Relaxed surfaces of La6Ni6P17 (I-43m)

Miller indices refer to the conventional cell with roughly a = 10.2 Å. A slab's termination, or an adsorbate's site, needn't be the most stable one. Unless it was free, the lattice is the bulk crystal's, which may come from another functional.

A (100) slab (12 La, 12 Ni and 34 P atoms), relaxed in r2SCAN with the first 29 atoms held:
58
Lattice="10.1947 0 0 0 10.1947 0 0 0 24.4904" pbc="T T F"
P 3.067 0.686 10.537
P 0.686 3.067 10.537
P 9.508 7.128 10.537
P 7.128 9.508 10.537
La 0 0 10.651
P 2.905 2.905 10.699
P 7.29 7.29 10.699
Ni 5.097 0 11.055
Ni 0 5.097 11.055
P 8.002 2.193 11.411
P 2.193 8.002 11.411
La 5.097 5.097 11.459
P 5.784 2.031 11.573
P 8.164 4.411 11.573
P 2.031 5.784 11.573
P 4.411 8.164 11.573
P 3.067 3.067 12.917
P 7.128 7.128 12.917
P 0 0 13.604
La 2.953 0 13.604
La 7.242 0 13.604
Ni 5.097 2.549 13.604
La 0 2.953 13.604
Ni 2.549 5.097 13.604
Ni 7.646 5.097 13.604
La 0 7.242 13.604
Ni 5.097 7.646 13.604
P 7.128 3.067 14.29
P 3.067 7.128 14.29
P 2.111 2.111 7.734
P 8.084 8.084 7.734
P 5.097 5.097 8.461
Ni 2.325 0.142 8.606
Ni 0.142 2.325 8.606
Ni 10.053 7.87 8.606
Ni 7.87 10.053 8.606
La 4.997 2.168 8.707
La 2.168 4.997 8.707
La 8.026 5.197 8.707
La 5.197 8.026 8.707
P 8.181 2.013 9.08
P 2.013 8.181 9.08
P 4.338 1.986 15.622
P 1.986 4.338 15.622
P 8.208 5.856 15.622
P 5.856 8.208 15.622
La 5.097 5.097 15.803
P 2.174 2.174 15.946
P 8.021 8.021 15.946
Ni 5.097 0 16.106
Ni 0 5.097 16.106
P 7.277 2.918 16.496
P 2.918 7.277 16.496
La 0 0 16.572
P 7.13 0.725 16.61
P 9.469 3.065 16.61
P 0.725 7.13 16.61
P 3.065 9.469 16.61

A (110) slab (12 La, 12 Ni and 34 P atoms), relaxed in r2SCAN with the first 23 atoms held:
58
Lattice="8.8289 0 0 -2.943 8.324 0 0 0 28.3743" pbc="T T F"
Ni 4.414 3.121 11.543
Ni 1.471 5.202 11.543
P 6.282 4.288 11.662
P 1.949 7.352 11.662
P 0 0 13.346
P 3.798 0 13.346
P 4.892 1.944 13.346
La 1.705 2.411 13.346
P -1.266 3.581 13.346
P 0.202 5.26 13.346
La 4.181 5.913 13.346
P 6.282 4.288 15.029
P 1.949 7.352 15.029
Ni 4.414 3.121 15.148
Ni 1.471 5.202 15.148
La 7.124 1.205 15.434
La -1.238 7.118 15.434
P 3.145 1.532 15.999
P 0.396 3.476 15.999
P 3.339 4.722 16.217
P 4.62 6.534 16.447
Ni 4.414 0 16.95
Ni -1.471 4.162 16.95
P 3.318 0.106 7.825
P -1.006 3.164 7.825
Ni 7.364 1.162 8.225
Ni -1.359 7.33 8.225
La 4.64 2.864 8.43
La 1.154 5.329 8.43
P 6.103 5.614 8.62
P 3.259 7.625 8.62
P 0.455 0.643 9
P 1.719 2.431 9.16
Ni 7.363 4.139 9.754
Ni 1.449 8.321 9.754
P 4.599 6.503 10.052
P 3.339 4.722 10.47
P 3.133 1.568 10.67
P 0.433 3.477 10.67
La 7.125 1.175 11.227
La -1.267 7.109 11.227
P 1.675 2.368 17.441
P 0.399 0.564 17.623
P 6.097 5.695 17.902
P 3.337 7.646 17.902
La 4.692 2.889 18.558
La 1.16 5.387 18.558
Ni 7.389 1.041 18.743
Ni -1.482 7.314 18.743
P 3.358 0.107 18.882
P -1.018 3.202 18.882
La 1.275 1.803 20.31
La 4.543 6.425 20.421
P 2.9 4.101 20.469
P 6.309 0.906 20.638
P -1.249 6.25 20.638
P 7.065 4.162 20.718
P 1.569 8.048 20.718

A (211) slab (18 La, 18 Ni and 51 P atoms), relaxed in r2SCAN with the first 29 atoms held:
87
Lattice="8.8289 0 0 0 14.4175 0 0 0 27.7993" pbc="T T F"
P 3.145 4.555 11.982
P 3.145 9.863 11.982
La 1.238 0 12.201
P 4.892 7.209 12.393
P 1.677 3.101 12.821
P 1.677 11.316 12.821
La 1.705 7.209 12.861
La 4.648 2.088 13.406
La 4.648 12.33 13.406
P 7.834 1.683 13.64
Ni 4.414 5.407 13.571
Ni 4.414 9.011 13.571
P 7.834 12.734 13.64
P 0.396 4.555 13.926
P 0.396 9.863 13.926
P 7.563 7.209 14.031
P 2.943 0 14.612
P 6.741 0 14.612
Ni 7.357 3.604 14.612
Ni 7.357 10.813 14.612
P 6.282 5.526 14.738
P 6.282 8.892 14.738
P 3.339 4.337 15.172
P 3.339 10.081 15.172
Ni 1.471 5.407 15.652
P 0.202 7.209 15.709
Ni 1.471 9.011 15.652
La 1.238 2.088 15.817
La 1.238 12.33 15.817
P 0.265 2.716 7.854
P 0.265 11.702 7.854
La 6.867 7.209 8.283
P 2.217 0 8.626
P 7.559 4.114 8.562
P 7.559 10.304 8.562
La 7.542 0 8.79
La 1.7 4.922 9.363
P 4.773 5.504 9.37
P 4.773 8.914 9.37
La 1.7 9.496 9.363
Ni 1.477 1.769 9.493
Ni 1.477 12.648 9.493
P 4.646 0 9.741
P 6.283 2.722 9.715
P 6.283 11.696 9.715
P 0.021 7.209 10.337
Ni 4.413 3.591 10.445
P 3.827 7.209 10.425
Ni 4.413 10.827 10.445
P 3.406 1.647 10.585
P 3.406 12.771 10.585
P 0.38 2.893 11.029
P 0.38 11.525 11.029
P 6.115 0 11.509
Ni 7.35 1.82 11.49
Ni 7.35 12.597 11.49
La 7.104 5.088 11.62
La 7.104 9.33 11.62
P 6.119 2.667 16.143
P 6.119 11.75 16.143
La 4.136 7.209 16.366
P 7.861 0 16.589
P 4.646 4.104 16.944
P 4.646 10.313 16.944
La 4.773 0 16.974
La 7.543 5.154 17.63
La 7.543 9.263 17.63
Ni 7.332 1.826 17.768
P 1.885 5.556 17.833
P 1.885 8.862 17.833
Ni 7.332 12.591 17.768
P 3.375 2.583 17.991
P 3.375 11.835 17.991
Ni 1.52 3.543 18.506
Ni 1.52 10.874 18.506
P 1.438 0 18.875
P 5.696 7.209 18.886
P 0.305 1.87 19.001
P 0.986 7.209 18.975
P 0.305 12.548 19.001
P 6.304 2.968 19.387
P 6.304 11.45 19.387
Ni 4.575 1.746 19.524
Ni 4.575 12.672 19.524
La 4.111 4.906 19.665
La 4.111 9.511 19.665
P 3.349 0 19.927

A (310) slab (24 La, 24 Ni and 68 P atoms), relaxed in r2SCAN with the first 52 atoms held:
116
Lattice="10.1947 0 0 -5.0974 16.1193 0 0 0 29.6036" pbc="T T F"
La 5.097 11.962 12.008
P 7.128 3.321 12.112
P -2.031 12.577 12.333
P 0 6.448 12.431
La 2.953 6.448 12.431
La 7.242 6.448 12.431
P 8.164 0.319 12.528
P 7.128 9.574 12.749
La 5.097 0.934 12.853
P -2.193 14.732 12.881
P 2.031 1.621 12.962
P -4.411 14.835 13.086
Ni 0 0.806 13.237
Ni 5.097 8.866 13.237
La 0 9.249 13.365
P 4.411 3.879 13.715
P 2.193 3.674 13.818
Ni -2.549 11.284 14.043
Ni 2.549 11.284 14.043
P 3.067 13.427 14.034
P 3.067 9.14 14.052
P 7.29 2.774 14.268
P -0.686 2.569 14.37
La 0 13.318 14.721
Ni 5.097 5.642 14.849
Ni 5.097 13.701 14.849
P 5.784 7.732 14.999
P 7.128 4.827 15.123
La 0 5.514 15.232
P -2.193 7.835 15.204
P -3.067 12.993 15.336
P 3.067 6.129 15.557
La 2.145 0 15.655
P 5.097 0 15.655
La 8.05 0 15.655
P -2.031 9.99 15.752
P 2.031 3.126 15.973
P 2.905 8.285 16.105
La 5.097 10.605 16.077
P 2.031 11.292 16.186
P 0.686 8.387 16.31
Ni 0 2.418 16.461
Ni 0 10.478 16.461
La 5.097 2.801 16.588
P 4.411 13.551 16.939
P 2.193 13.346 17.041
P 8.164 2.692 17.275
Ni 2.549 4.836 17.267
Ni 7.646 4.836 17.267
P -2.031 6.979 17.258
P -2.905 12.445 17.492
P -0.686 12.24 17.594
P 2.818 0.156 7.34
P -0.503 15.289 8.011
P 0.784 4.613 8.532
Ni 0.095 2.569 8.668
P 1.929 1.491 8.771
La 5.082 2.232 8.835
P 2.954 4.623 8.793
P 8.17 2.944 9.081
P 3.096 6.738 9.335
La -2.298 12.92 9.339
P 5.078 13.047 9.279
P 2.001 16.049 9.38
La 2.209 13.05 9.46
P 8.004 5.093 9.57
La 0.018 7.395 9.634
P 7.155 8.073 9.728
P 5.851 5.202 9.892
Ni 5.122 7.251 10.063
Ni 0.015 15.297 10.117
La 4.986 15.726 10.232
P -0.692 10.403 10.362
P -2.881 10.085 10.587
Ni 2.612 1.578 10.839
Ni 7.576 1.582 10.817
P 3.085 3.729 10.829
P -2.04 15.557 10.82
P 2.189 9.264 10.855
P 4.362 9.001 11.127
La 0.001 3.656 11.46
Ni 5.102 3.994 11.628
Ni -0.002 12.091 11.618
P 2.02 11.227 11.866
P 0.679 14.178 11.866
P 2.88 14.297 12.015
La 4.974 6.923 17.894
Ni 0.012 7.259 18.021
Ni 5.122 15.306 18.073
P 0.728 1.3 18.183
P -3.058 14.501 18.373
La 0.024 15.207 18.443
P 2.908 1.433 18.655
P 2.044 6.508 18.714
La 2.096 9.603 18.696
La -2.211 9.707 18.848
P 3.132 15.861 18.805
P 5.027 9.701 18.916
P 3.013 3.628 19.114
La -0.018 4.475 19.253
P 6.972 5.014 19.318
P 1.982 12.777 19.264
P 8.139 1.926 19.388
Ni 5.172 3.902 19.454
P 5.933 1.9 19.632
La 5.169 12.503 19.614
Ni -0.176 12.341 19.652
P -0.593 7.325 20.122
Ni -2.286 14.339 20.347
Ni 2.363 14.651 20.38
P 3.224 0.374 20.641
P -2.133 12.2 20.562
P 7.67 6.521 20.658
La 0.109 0.446 20.804
Ni 5.455 0.398 21.061
P 7.47 0.123 21.764

A (411) slab (30 La, 30 Ni and 85 P atoms), relaxed in r2SCAN with the first 58 atoms held:
145
Lattice="14.4175 0 0 -7.2088 15.2921 0 0 0 28.0575" pbc="T T F"
P 7.209 3.398 11.827
P 4.555 9.285 11.755
P 9.863 9.285 11.755
P 0 6.335 12.137
P -3.101 10.926 12.163
P 3.101 10.926 12.163
La 7.209 10.91 12.208
P -1.683 13.719 12.223
P 1.683 13.719 12.223
Ni -1.802 5.097 12.428
Ni 1.802 5.097 12.428
P 2.872 3.169 12.474
P 11.546 3.169 12.474
La 5.121 5.367 12.523
La 9.297 5.367 12.523
P 7.209 14.087 12.525
P 7.209 7.716 12.626
P 1.683 0.219 12.857
P 12.734 0.219 12.857
P -4.555 12.459 12.877
P 4.555 12.459 12.877
P 0 15.036 12.861
Ni -3.604 14.443 13.029
Ni 3.604 14.443 13.029
La -2.088 8.226 13.534
La 2.088 8.226 13.534
Ni 5.407 8.496 13.629
Ni 9.011 8.496 13.629
La 0 2.683 13.849
P 4.555 0.789 14.157
P 9.863 0.789 14.157
P 0 10.195 14.23
P 7.209 13.131 14.54
P 3.101 2.43 14.566
La 7.209 2.414 14.611
P 11.316 2.43 14.566
P -1.683 5.223 14.626
P 1.683 5.223 14.626
Ni -5.407 11.894 14.831
Ni 5.407 11.894 14.831
P 7.209 5.591 14.928
P -4.337 9.966 14.877
P 4.337 9.966 14.877
La -2.088 12.163 14.926
La 2.088 12.163 14.926
P 0 14.512 15.029
P 4.555 3.963 15.28
P 9.863 3.963 15.28
P 0 6.54 15.264
P 5.526 7.016 15.26
P 8.892 7.016 15.26
Ni 3.604 5.947 15.432
Ni 10.813 5.947 15.432
La -5.121 15.023 15.937
La 5.121 15.023 15.937
Ni 5.407 0 16.032
Ni 9.011 0 16.032
La 7.209 9.48 16.252
P 0 9.136 8.036
La 4.979 9.886 9.039
La 9.439 9.886 9.039
Ni -1.457 10.223 9.088
Ni 1.457 10.223 9.088
La 7.209 4.594 9.232
P 7.209 11.86 9.346
P 2.724 2.378 9.376
P 11.693 2.378 9.376
P 5.508 6.976 9.65
P 8.909 6.976 9.65
P 4.157 4.06 9.654
P 10.261 4.06 9.654
P 0 14.998 9.655
La 0 3.982 9.823
P 0 7.122 9.99
P -2.829 11.741 10.004
P 2.829 11.741 10.004
P 0 0.949 10.073
Ni -1.536 13.545 10.109
Ni 1.536 13.545 10.109
La -5.209 13.961 10.298
La 5.209 13.961 10.298
P 7.209 8.158 10.438
P -1.632 8.566 10.421
P 1.632 8.566 10.421
P 2.752 5.591 10.455
P 11.666 5.591 10.455
Ni 3.598 7.608 10.617
Ni 10.82 7.608 10.617
La 5.102 1.429 11.178
La 9.316 1.429 11.178
Ni 1.763 1.704 11.271
Ni 12.655 1.704 11.271
La 0 11.146 11.458
P -2.66 7.559 16.587
P 2.66 7.559 16.587
P 0 1.697 16.722
P -4.094 9.229 16.939
P 4.094 9.229 16.939
P 7.209 4.681 16.982
La 0 9.171 16.973
P -5.556 12.033 17.038
P 5.556 12.033 17.038
Ni 5.468 3.356 17.214
Ni 8.95 3.356 17.214
P 4.346 1.446 17.29
P 10.071 1.446 17.29
La 2.135 3.64 17.331
La 12.282 3.64 17.331
P 0 6.01 17.464
P 0 12.397 17.469
P -2.613 10.755 17.582
P 2.613 10.755 17.582
P -1.723 13.803 17.657
P 1.723 13.803 17.657
Ni -3.609 12.713 17.816
Ni 3.609 12.713 17.816
P 7.209 13.224 17.908
La 5.078 6.656 18.287
La 9.339 6.656 18.287
Ni -1.799 6.88 18.507
Ni 1.799 6.88 18.507
La 7.209 0.95 18.706
P -4.532 14.328 18.973
P 4.532 14.328 18.973
P 7.209 8.637 19.099
La 0 0.56 19.416
P 4.126 0.647 19.374
P 10.292 0.647 19.374
P 5.462 3.695 19.357
P 8.955 3.695 19.357
Ni -1.761 9.955 19.356
Ni 1.761 9.955 19.356
La -4.937 10.481 19.446
La 4.937 10.481 19.446
P 0 11.249 19.357
P -3 8.288 19.751
P 3 8.288 19.751
Ni 3.505 4.013 20.017
Ni 10.913 4.013 20.017
P -1.748 5.255 19.979
P 1.748 5.255 19.979
P 2.633 2.058 20.114
P 11.785 2.058 20.114
P 0 4.059 20.147
P 7.209 3.559 20.609

A (110) slab (24 La, 24 Ni and 68 P atoms), relaxed in r2SCAN:
116
Lattice="10.1947 0 0 0 14.4175 0 0 0 30.0575" pbc="T T F"
P 2.652 3.595 7.621
P 2.652 10.822 7.621
P 4.526 2.548 7.804
P 4.526 11.869 7.804
La 2.792 0 8.003
P 10.158 0 7.987
La 7.234 0 8.19
P 7.128 2.72 9.415
P 7.128 11.698 9.415
P 1.892 4.314 9.482
P 1.892 10.104 9.482
Ni 5.104 1.736 9.747
Ni 5.104 12.682 9.747
La 5.107 4.86 9.805
Ni 0.065 5.338 9.823
Ni 0.065 9.08 9.823
La 5.107 9.558 9.805
La 10.056 2.024 10.036
La 10.056 12.393 10.036
P 8.12 5.458 10.34
P 8.12 8.96 10.34
P 3.054 1.648 10.516
P 3.054 12.77 10.516
P 0.766 7.209 10.609
P 2.988 7.209 10.724
P 5.773 0 10.875
P 7.958 0 11.047
Ni 2.59 3.583 11.406
Ni 7.586 3.571 11.446
Ni 2.59 10.835 11.406
Ni 7.586 10.847 11.446
P 7.976 7.209 11.752
P 2.873 0 12.011
P 5.779 7.209 12.053
P 0.656 0 12.224
P 3.089 5.568 12.245
P 3.089 8.85 12.245
P 8.136 1.699 12.451
P 8.136 12.719 12.451
La 10.169 5.118 12.857
La 10.169 9.299 12.857
La 5.077 2.081 13.036
La 5.077 12.337 13.036
Ni 5.089 5.407 13.149
Ni 5.089 9.011 13.149
Ni 10.171 1.79 13.296
P 1.999 2.66 13.337
P 7.122 4.561 13.34
P 7.122 9.856 13.34
P 1.999 11.758 13.337
Ni 10.171 12.628 13.296
La 2.934 7.209 14.934
La 7.214 7.209 14.939
P 10.169 7.209 14.94
P 2.172 4.11 15.005
P 4.387 4.354 14.974
P 4.387 10.063 14.974
P 2.172 10.308 15.005
La 2.117 0 15.118
P 5.071 0 15.118
La 8.032 0 15.123
P 9.484 2.855 15.083
P 7.27 3.099 15.052
P 7.27 11.318 15.052
P 9.484 11.563 15.083
P 2.025 2.647 16.717
P 7.096 4.549 16.721
P 7.096 9.868 16.721
P 2.025 11.77 16.717
Ni 5.073 5.419 16.762
Ni 5.073 8.998 16.762
Ni 10.187 1.802 16.909
Ni 10.187 12.615 16.909
La 10.175 5.128 17.022
La 10.175 9.29 17.022
La 5.072 2.09 17.201
La 5.072 12.327 17.201
P 3.039 5.51 17.607
P 3.039 8.908 17.607
P 8.186 1.641 17.813
P 5.753 7.209 17.834
P 8.186 12.777 17.813
P 0.681 0 18.005
P 7.97 7.209 18.046
P 2.878 0 18.306
Ni 2.489 3.638 18.611
Ni 2.489 10.78 18.611
Ni 7.688 3.626 18.651
Ni 7.688 10.792 18.651
P 2.861 7.209 19.01
P 0.676 7.209 19.182
P 8.086 0 19.333
P 5.863 0 19.448
P 8.151 5.561 19.541
P 8.151 8.857 19.541
P 3.022 1.751 19.718
P 3.022 12.666 19.718
La 4.959 5.184 20.021
La 4.959 9.233 20.021
Ni 5.163 1.871 20.235
Ni 5.163 12.547 20.235
La 0.01 2.349 20.252
Ni 0.007 5.473 20.311
Ni 0.007 8.945 20.311
La 0.01 12.068 20.252
P 6.99 2.895 20.576
P 2.031 4.489 20.642
P 2.031 9.929 20.642
P 6.99 11.522 20.576
La 2.137 7.209 21.868
P 5.06 7.209 22.071
La 7.889 7.209 22.054
P 9.623 4.661 22.254
P 9.623 9.757 22.254
P 7.749 3.614 22.437
P 7.749 10.804 22.437
